Relaxed crystal structures

CoGeMoSe6 (P63mc), relaxed in r2SCAN+rVV10:
{"group": "P6_3mc", "cell": {"a": 3.462, "c": 36.151}, "sites": [["Co", "2a", 0, 0, 0], ["Ge", "2a", 0, 1, 0.1591], ["Mo", "2b", "1/3", "2/3", 0.3341], ["Se", "2b", "-1/3", "1/3", 0.201], ["Se", "2a", 0, 0, 0.2896], ["Se", "2a", 0, 0, 0.3785], ["Se", "2b", "1/3", "2/3", 0.4635], ["Se", "2b", "1/3", "2/3", 0.5361], ["Se", "2b", "2/3", "1/3", 0.6169]]}

CoGeMoSe6 (P3m1), relaxed in r2SCAN+rVV10:
{"group": "P3m1", "cell": {"a": 3.455, "c": 17.696}, "sites": [["Co", "1a", 0, 0, 0], ["Se", "1b", "1/3", "2/3", 0.0682], ["Se", "1c", "2/3", "1/3", 0.9266], ["Ge", "1a", 0, 0, 0.3132], ["Se", "1c", "2/3", "1/3", 0.227], ["Se", "1b", "1/3", "2/3", 0.3993], ["Se", "1a", 0, 0, 0.5776], ["Se", "1a", 0, 0, 0.7592], ["Mo", "1b", "1/3", "2/3", 0.6687]]}

CoGeMoSe6 (Pca21), relaxed in r2SCAN+rVV10:
{"group": "Pca2_1", "cell": {"a": 6.386, "b": 22.39, "c": 5.882}, "sites": [["Co", "4a", 0.0051, 0.0632, 0], ["Ge", "4a", 0.246, 0.7767, 0.3347], ["Mo", "4a", 0.1246, 0.5004, 0.0498], ["Se", "4a", 0.0248, 0.8311, 0.5863], ["Se", "4a", 0.0514, 0.7171, 0.082], ["Se", "4a", 0.1039, 0.0943, 0.6234], ["Se", "4a", 0.1112, 0.9655, 0.8833], ["Se", "4a", 0.1247, 0.5743, 0.3807], ["Se", "4a", 0.1263, 0.426, 0.3785]]}

CoGe2Se6 (C2/m), relaxed in r2SCAN+rVV10:
{"group": "C2/m", "cell": {"a": 6.4, "b": 10.969, "c": 12.277, "beta": 86.49}, "sites": [["Co", "4g", 0, 0.3431, 0], ["Se", "4i", 0.6227, 0, 0.1029], ["Se", "8j", 0.1557, 0.1641, 0.0924], ["Ge", "8j", 0.1786, 0.1719, 0.284], ["Se", "4i", 0.3546, 0, 0.3515], ["Se", "8j", 0.3387, 0.3377, 0.3683]]}

GeSe2 (C2/m), relaxed in r2SCAN+rVV10:
{"group": "C2/m", "cell": {"a": 6.623, "b": 11.445, "c": 13.061, "beta": 100.4}, "sites": [["Ge", "4i", 0.8379, 0, 0.0689], ["Se", "4i", 0.2005, 0, 0.1151], ["Se", "8j", 0.6797, 0.1729, 0.1149], ["Ge", "8j", 0.7667, 0.1655, 0.2974], ["Se", "4i", 0.6472, 0, 0.3787], ["Se", "8j", 0.6247, 0.3312, 0.3673]]}

CoGeMoSe6 (P1), relaxed in r2SCAN+rVV10:
{"group": "P1", "cell": {"a": 6.689, "b": 6.674, "c": 42.812, "alpha": 92.37, "beta": 87.92, "gamma": 120.09}, "sites": [["Se", "1a", 0.301, 0, 0.9988], ["Se", "1a", 1.0019, 0.3507, 0.0031], ["Se", "1a", 0.6656, 0.6679, 0.0044], ["Ge", "1a", 0.9976, 0.6803, 0.0255], ["Ge", "1a", 0.3241, 0.3372, 0.0229], ["Se", "1a", 0.0405, 0.6767, 0.0799], ["Se", "1a", 0.3628, 0.3768, 0.0772], ["Ge", "1a", 0.0824, 0.029, 0.1006], ["Se", "1a", 0.7258, 1.0032, 0.1156], ["Se", "1a", 0.3273, 0.1582, 0.1442], ["Se", "1a", 0.0824, 0.986, 0.1874], ["Ge", "1a", 0.7713, 0.0269, 0.1707], ["Se", "1a", 0.8111, 0.3939, 0.1841], ["Se", "1a", 0.4213, 0.6978, 0.186], ["Ge", "1a", 0.808, 0.3968, 0.2391], ["Ge", "1a", 0.4671, 0.7341, 0.2404], ["Se", "1a", 0.496, 0.077, 0.2642], ["Se", "1a", 0.8, 0.7327, 0.2587], ["Se", "1a", 0.1352, 0.4256, 0.264], ["Se", "1a", -0.2084, -0.0981, 0.3427], ["Se", "1a", 0.29, -0.1012, 0.3428], ["Se", "1a", -0.2083, 0.4009, 0.3426], ["Se", "1a", 0.2935, 0.4003, 0.3428], ["Mo", "1a", 0.1197, 0.0745, 0.3812], ["Mo", "1a", 0.6192, 0.0748, 0.3812], ["Mo", "1a", 0.1198, 0.5736, 0.3812], ["Mo", "1a", 0.6208, 0.5755, 0.3813], ["Se", "1a", -0.2184, -0.0834, 0.4197], ["Se", "1a", 0.2806, -0.0851, 0.4196], ["Se", "1a", -0.2182, 0.4159, 0.4197], ["Se", "1a", 0.2819, 0.4155, 0.4197], ["Se", "1a", 0.1077, 0.0986, 0.4961], ["Se", "1a", 0.6032, 0.095, 0.4931], ["Se", "1a", 0.1106, 0.5959, 0.495], ["Se", "1a", 0.6021, 0.5963, 0.4947], ["Co", "1a", -0.2455, -0.0563, 0.5266], ["Co", "1a", 0.2819, -0.0665, 0.5268], ["Co", "1a", -0.2322, 0.4266, 0.5255], ["Co", "1a", 0.2678, 0.4439, 0.5275], ["Se", "1a", -0.0696, 0.2782, 0.5582], ["Se", "1a", 0.4374, 0.2831, 0.5566], ["Se", "1a", -0.0722, 0.7743, 0.5513], ["Se", "1a", 0.4301, 0.7736, 0.5596], ["Ge", "1a", 0.544, 0.391, 0.6136], ["Se", "1a", 0.2315, 0.4101, 0.637], ["Se", "1a", 0.6106, 0.0986, 0.6314], ["Se", "1a", -0.0889, 0.7445, 0.6107], ["Ge", "1a", 0.2449, 0.7823, 0.6527], ["Se", "1a", 0.3886, 0.2764, 0.7058], ["Se", "1a", 0.8917, 0.2896, 0.7079], ["Se", "1a", 0.3887, 0.7887, 0.7106], ["Se", "1a", 0.8861, 0.7838, 0.7068], ["Co", "1a", 0.0591, 0.1268, 0.7378], ["Co", "1a", 0.554, 0.1381, 0.7394], ["Co", "1a", 0.0444, 0.6262, 0.7395], ["Co", "1a", 0.5503, 0.6074, 0.7384], ["Se", "1a", 0.2105, 0.462, 0.7701], ["Se", "1a", 0.7154, 0.4665, 0.772], ["Se", "1a", 0.215, 0.9689, 0.7712], ["Se", "1a", 0.7157, 0.9596, 0.769], ["Se", "1a", 0.0374, 0.1451, 0.8447], ["Se", "1a", 0.5385, 0.1462, 0.8447], ["Se", "1a", 0.0377, 0.6459, 0.8447], ["Se", "1a", 0.5366, 0.6459, 0.8447], ["Mo", "1a", 0.1982, 0.4861, 0.8832], ["Mo", "1a", 0.6993, 0.4879, 0.8831], ["Mo", "1a", 0.1999, 0.9868, 0.8831], ["Mo", "1a", 0.6994, 0.9868, 0.8831], ["Se", "1a", 0.0275, 0.1595, 0.9216], ["Se", "1a", 0.5292, 0.1628, 0.9215], ["Se", "1a", 0.027, 0.661, 0.9217], ["Se", "1a", 0.5257, 0.6609, 0.9216]]}

CoMoSe4 (P3m1), relaxed in r2SCAN+rVV10:
{"group": "P3m1", "cell": {"a": 3.336, "c": 12.119}, "sites": [["Co", "1a", 0, 0, 0], ["Se", "1b", "1/3", "2/3", 0.1117], ["Se", "1c", "2/3", "1/3", 0.8895], ["Se", "1a", 0, 0, 0.3688], ["Se", "1a", 0, 0, 0.64], ["Mo", "1b", "1/3", "2/3", 0.5047]]}

CoMoSe4 (P-3m1), relaxed in r2SCAN+rVV10:
{"group": "P-3m1", "cell": {"a": 3.341, "c": 24.726}, "sites": [["Se", "2c", 0, 0, 0.067], ["Co", "2d", "1/3", "2/3", 0.12], ["Se", "2d", "2/3", "1/3", 0.1747], ["Se", "2d", "1/3", "2/3", 0.3019], ["Mo", "2d", "2/3", "1/3", 0.3683], ["Se", "2d", "1/3", "2/3", 0.4349]]}

CoGeMoSe6 (P21/c), relaxed in r2SCAN+rVV10:
{"group": "P2_1/c", "cell": {"a": 42.869, "b": 6.634, "c": 5.936, "beta": 89.01}, "sites": [["Se", "4e", 0.0317, 0.125, 0.0843], ["Se", "4e", 0.0317, 0.625, 0.084], ["Co", "4e", 0.0618, 0.1247, 0.7521], ["Co", "4e", 0.0618, 0.6253, 0.7519], ["Se", "4e", 0.0927, 0.125, 0.4189], ["Se", "4e", 0.0928, 0.625, 0.4191], ["Se", "4e", 0.1642, 0.1251, 0.0852], ["Se", "4e", 0.1643, 0.6252, 0.0845], ["Mo", "4e", 0.2023, 0.125, 0.4121], ["Mo", "4e", 0.2023, 0.6246, 0.4112], ["Se", "4e", 0.2405, 0.125, 0.0766], ["Se", "4e", 0.2405, 0.6259, 0.0741], ["Se", "4e", 0.3151, 0.0517, 0.7738], ["Ge", "4e", 0.3447, 0.2492, 0.5193], ["Se", "4e", 0.3731, 0.4574, 0.7653], ["Se", "4e", 0.4196, 0.5434, 0.2599], ["Ge", "4e", 0.4481, 0.75, 0.5064], ["Se", "4e", 0.4766, 0.9561, 0.2528]]}

CoGeMoSe6 (P1), relaxed in r2SCAN+rVV10:
{"group": "P1", "cell": {"a": 6.737, "b": 6.669, "c": 31.403, "alpha": 90.4, "beta": 85.79, "gamma": 120.33}, "sites": [["Ge", "1a", 0.813, 0, 0.0283], ["Se", "1a", 0.1451, -0.0042, 0.0476], ["Se", "1a", 0.805, 0.3416, 0.0462], ["Se", "1a", 0.4599, 0.653, 0.0471], ["Ge", "1a", 0.788, 0.316, 0.1212], ["Ge", "1a", 0.456, 0.6524, 0.1221], ["Se", "1a", 0.4681, -0.0206, 0.1554], ["Se", "1a", 0.7646, 0.6327, 0.1509], ["Se", "1a", 0.1075, 0.3234, 0.1509], ["Ge", "1a", 0.2076, 0.0111, 0.9721], ["Se", "1a", 0.8748, 0.0133, 0.9528], ["Se", "1a", 0.2199, 0.6724, 0.9532], ["Se", "1a", 0.5597, 0.3608, 0.954], ["Ge", "1a", 0.236, 0.7007, 0.8783], ["Ge", "1a", 0.566, 0.3622, 0.8791], ["Se", "1a", 0.5583, 0.0399, 0.8448], ["Se", "1a", 0.2585, 0.3812, 0.8493], ["Se", "1a", 0.9124, 0.6921, 0.8498], ["Se", "1a", 0.2162, 0.2866, 0.2623], ["Se", "1a", 0.7149, 0.287, 0.262], ["Se", "1a", 0.2127, 0.7853, 0.2624], ["Se", "1a", 0.7147, 0.7887, 0.2623], ["Mo", "1a", 0.0243, 0.4416, 0.3147], ["Mo", "1a", 0.5255, 0.4435, 0.3147], ["Mo", "1a", 0.0244, 0.9428, 0.3149], ["Mo", "1a", 0.5239, 0.943, 0.3147], ["Se", "1a", 0.1697, 0.2674, 0.3672], ["Se", "1a", 0.6688, 0.2672, 0.3672], ["Se", "1a", 0.1679, 0.7659, 0.3672], ["Se", "1a", 0.6683, 0.7672, 0.3672], ["Se", "1a", -0.0453, 0.4086, 0.4689], ["Se", "1a", 0.4563, 0.4119, 0.4693], ["Se", "1a", -0.0429, 0.9145, 0.466], ["Se", "1a", 0.4602, 0.9148, 0.466], ["Co", "1a", 0.1012, 0.2297, 0.5117], ["Co", "1a", 0.6003, 0.23, 0.5117], ["Co", "1a", 0.1107, 0.7484, 0.5096], ["Co", "1a", 0.6105, 0.7489, 0.5112], ["Se", "1a", 0.2522, 0.062, 0.5545], ["Se", "1a", 0.7544, 0.0671, 0.5554], ["Se", "1a", 0.2538, 0.5683, 0.5506], ["Se", "1a", 0.7596, 0.5685, 0.5506], ["Se", "1a", -0.1039, 0.4184, 0.6533], ["Se", "1a", 0.3793, 0.3722, 0.6354], ["Se", "1a", 0.8602, 0.8658, 0.6489], ["Se", "1a", 0.3822, 0.8655, 0.6489], ["Mo", "1a", 0.0725, 0.2083, 0.6936], ["Mo", "1a", 0.482, 0.2077, 0.6936], ["Co", "1a", 0.0541, 0.7649, 0.6973], ["Co", "1a", 0.5, 0.6513, 0.69], ["Se", "1a", 0.1744, 1.0425, 0.7521], ["Se", "1a", 0.6581, 0.9957, 0.7334], ["Se", "1a", 0.1719, 0.551, 0.7386], ["Se", "1a", 0.6935, 0.5505, 0.7386]]}

CoGeMoSe6 (P1), relaxed in r2SCAN+rVV10:
{"group": "P1", "cell": {"a": 6.707, "b": 6.57, "c": 21.997, "alpha": 89.09, "beta": 90.7, "gamma": 120.71}, "sites": [["Se", "1a", 0.975, 0.965, 0.004], ["Se", "1a", 0.5791, 0.1735, 1.0042], ["Ge", "1a", 1.0669, 0.2, 0.0927], ["Ge", "1a", 0.4322, 0.9303, 0.0928], ["Se", "1a", 0.07, 0.5647, 0.1019], ["Se", "1a", 0.7305, 0.9221, 0.1493], ["Se", "1a", 0.3702, 0.2026, 0.1494], ["Ge", "1a", 0.126, 0.2065, 0.9158], ["Ge", "1a", 0.4931, 0.9405, 0.9158], ["Se", "1a", 0.4678, 0.5722, 0.9444], ["Se", "1a", 0.1972, 0.9446, 0.8569], ["Se", "1a", 0.8287, 0.2093, 0.8573], ["Se", "1a", 0.0281, 0.0783, 0.2951], ["Se", "1a", 0.5288, 0.0777, 0.2952], ["Se", "1a", 0.028, 0.5782, 0.2946], ["Se", "1a", 0.5276, 0.5778, 0.295], ["Mo", "1a", 0.1966, 0.4099, 0.3703], ["Mo", "1a", 0.6971, 0.4097, 0.3702], ["Mo", "1a", 0.1972, 0.91, 0.3702], ["Mo", "1a", 0.6973, 0.9098, 0.3703], ["Se", "1a", 0.0308, 0.071, 0.4456], ["Se", "1a", 0.5306, 0.0709, 0.4456], ["Se", "1a", 0.0309, 0.5721, 0.4454], ["Se", "1a", 0.5308, 0.5715, 0.4454], ["Se", "1a", 0.2038, 0.4054, 0.5872], ["Se", "1a", 0.7035, 0.4067, 0.5876], ["Se", "1a", 0.2033, 0.9049, 0.5947], ["Se", "1a", 0.7036, 0.9045, 0.5936], ["Co", "1a", 0.3811, 0.257, 0.6521], ["Co", "1a", 0.8809, 0.2549, 0.6513], ["Co", "1a", 0.3663, 0.7226, 0.6537], ["Co", "1a", 0.8639, 0.7244, 0.6542], ["Se", "1a", 0.042, 0.0754, 0.7119], ["Se", "1a", 0.5431, 0.0739, 0.7115], ["Se", "1a", 0.0426, 0.5723, 0.7183], ["Se", "1a", 0.542, 0.5724, 0.7199]]}

CoMoSe4 (Cm), relaxed in r2SCAN+rVV10:
{"group": "Cm", "cell": {"a": 11.529, "b": 6.763, "c": 18.175, "beta": 90}, "sites": [["Co", "2a", 0, 0, 0], ["Co", "2a", 0.0253, 0, 0.3209], ["Co", "2a", 0.4689, 0, 0.3093], ["Co", "2a", 0.5005, 0, 0.0029], ["Co", "4b", 0.241, 0.2496, 0.0037], ["Mo", "2a", 0.3286, 0, 0.6645], ["Mo", "2a", 0.8286, 0, 0.6656], ["Mo", "4b", 0.0787, 0.2502, 0.6646], ["Mo", "4b", 0.2467, 0.2047, 0.3148], ["Se", "2a", 0.1614, 0, 0.077], ["Se", "2a", 0.1688, 0, 0.4148], ["Se", "2a", 0.3239, 0, 0.2149], ["Se", "2a", 0.3278, 0, 0.931], ["Se", "2a", 0.4957, 0, 0.5741], ["Se", "2a", 0.4956, 0, 0.7547], ["Se", "2a", 0.6457, 0, 0.3848], ["Se", "2a", 0.664, 0, 0.0787], ["Se", "2a", 0.8261, 0, 0.9302], ["Se", "2a", 0.8479, 0, 0.2456], ["Se", "2a", 0.9949, 0, 0.5751], ["Se", "2a", 0.9962, 0, 0.7551], ["Se", "4b", 0.0714, 0.2617, 0.2382], ["Se", "4b", 0.0788, 0.2517, 0.9253], ["Se", "4b", 0.2458, 0.2494, 0.7552], ["Se", "4b", 0.2464, 0.2518, 0.5747], ["Se", "4b", 0.4141, 0.253, 0.0702], ["Se", "4b", 0.4223, 0.2609, 0.3922]]}

CoGeMoSe6 (Pnma), relaxed in r2SCAN+rVV10:
{"group": "Pnma", "cell": {"a": 36.522, "b": 3.354, "c": 6.075}, "sites": [["Co", "4c", 0.0814, 0.25, 0.0925], ["Ge", "4c", 0.4187, 0.25, 0.0917], ["Mo", "4c", 0.2501, 0.25, 0.4273], ["Se", "4c", 0.0411, 0.25, 0.3925], ["Se", "4c", 0.1215, 0.25, 0.7905], ["Se", "4c", 0.2058, 0.25, 0.0972], ["Se", "4c", 0.2942, 0.25, 0.0955], ["Se", "4c", 0.3813, 0.25, 0.7555], ["Se", "4c", 0.4558, 0.25, 0.4309]]}
